Relaxed surfaces of Y3NiTe2 (C2/m)

Miller indices refer to the conventional cell with roughly a = 7.3 Å, b = 12.7 Å, c = 7.6 Å, beta = 109.0°. A slab's termination, or an adsorbate's site, needn't be the most stable one. Unless it was free, the lattice is the bulk crystal's, which may come from another functional.

A (10-1) slab with F added as an adsorbate (FNi6Te12Y18), relaxed in RPBE with the first 22 atoms held:
37
Lattice="8.758 0 0 0 12.674 0 0 0 21.8451" pbc="T T F"
Te 6.722 6.337 6.13
Te 2.367 2.029 6.372
Te 2.456 6.337 6.439
Te 2.367 10.645 6.372
Y 8.649 0 6.684
Y 4.717 4.024 6.71
Y 4.717 8.65 6.71
Y 4.906 0 6.762
Ni 6.747 2.122 6.856
Ni 6.747 10.552 6.856
Y 0.061 4.111 7.019
Y 0.061 8.563 7.019
Y 6.732 2.327 9.542
Y 6.732 10.347 9.542
Te 0 0 9.673
Te 4.379 0 9.673
Ni 0 4.26 9.673
Te 4.379 4.377 9.673
Y 1.835 6.337 9.666
Y 6.923 6.337 9.679
Te 4.379 8.297 9.673
Ni 0 8.414 9.673
Y 2.044 2.322 9.749
Y 2.044 10.352 9.749
Ni 2.07 2.283 12.342
Y 8.703 4.132 12.29
Y 8.703 8.542 12.29
Ni 2.07 10.391 12.342
Y 4.153 4.07 12.629
Y 4.153 8.604 12.629
Y 3.787 0 12.692
Y 0.293 0 12.755
Te 6.354 6.337 12.938
Te 6.437 2.001 12.977
Te 6.437 10.673 12.977
Te 2.077 6.337 13.173
F 2.036 0 14.157

A (10-1) slab with F added as an adsorbate (FNi6Te12Y18), relaxed in RPBE with the first 22 atoms held:
37
Lattice="8.758 0 0 0 12.674 0 0 0 21.8451" pbc="T T F"
Te 6.722 6.337 6.13
Te 2.367 2.029 6.372
Te 2.456 6.337 6.439
Te 2.367 10.645 6.372
Y 8.649 0 6.684
Y 4.717 4.024 6.71
Y 4.717 8.65 6.71
Y 4.906 0 6.762
Ni 6.747 2.122 6.856
Ni 6.747 10.552 6.856
Y 0.061 4.111 7.019
Y 0.061 8.563 7.019
Y 6.732 2.327 9.542
Y 6.732 10.347 9.542
Te 0 0 9.673
Te 4.379 0 9.673
Ni 0 4.26 9.673
Te 4.379 4.377 9.673
Y 1.835 6.337 9.666
Y 6.923 6.337 9.679
Te 4.379 8.297 9.673
Ni 0 8.414 9.673
Y 2.054 2.318 9.838
Y 2.032 10.351 9.789
Y 8.692 4.111 12.304
Y 8.691 8.568 12.324
Ni 1.99 2.034 12.483
Ni 2.044 10.54 12.48
Y 4.057 8.632 12.632
Y 3.904 12.631 12.589
Y 0.121 12.609 12.653
Te 6.475 1.959 12.872
Te 6.355 6.363 12.896
Te 6.392 10.629 12.986
Y 4.113 4.012 13.064
Te 2.008 6.376 13.101
F 3.982 3.793 15.039
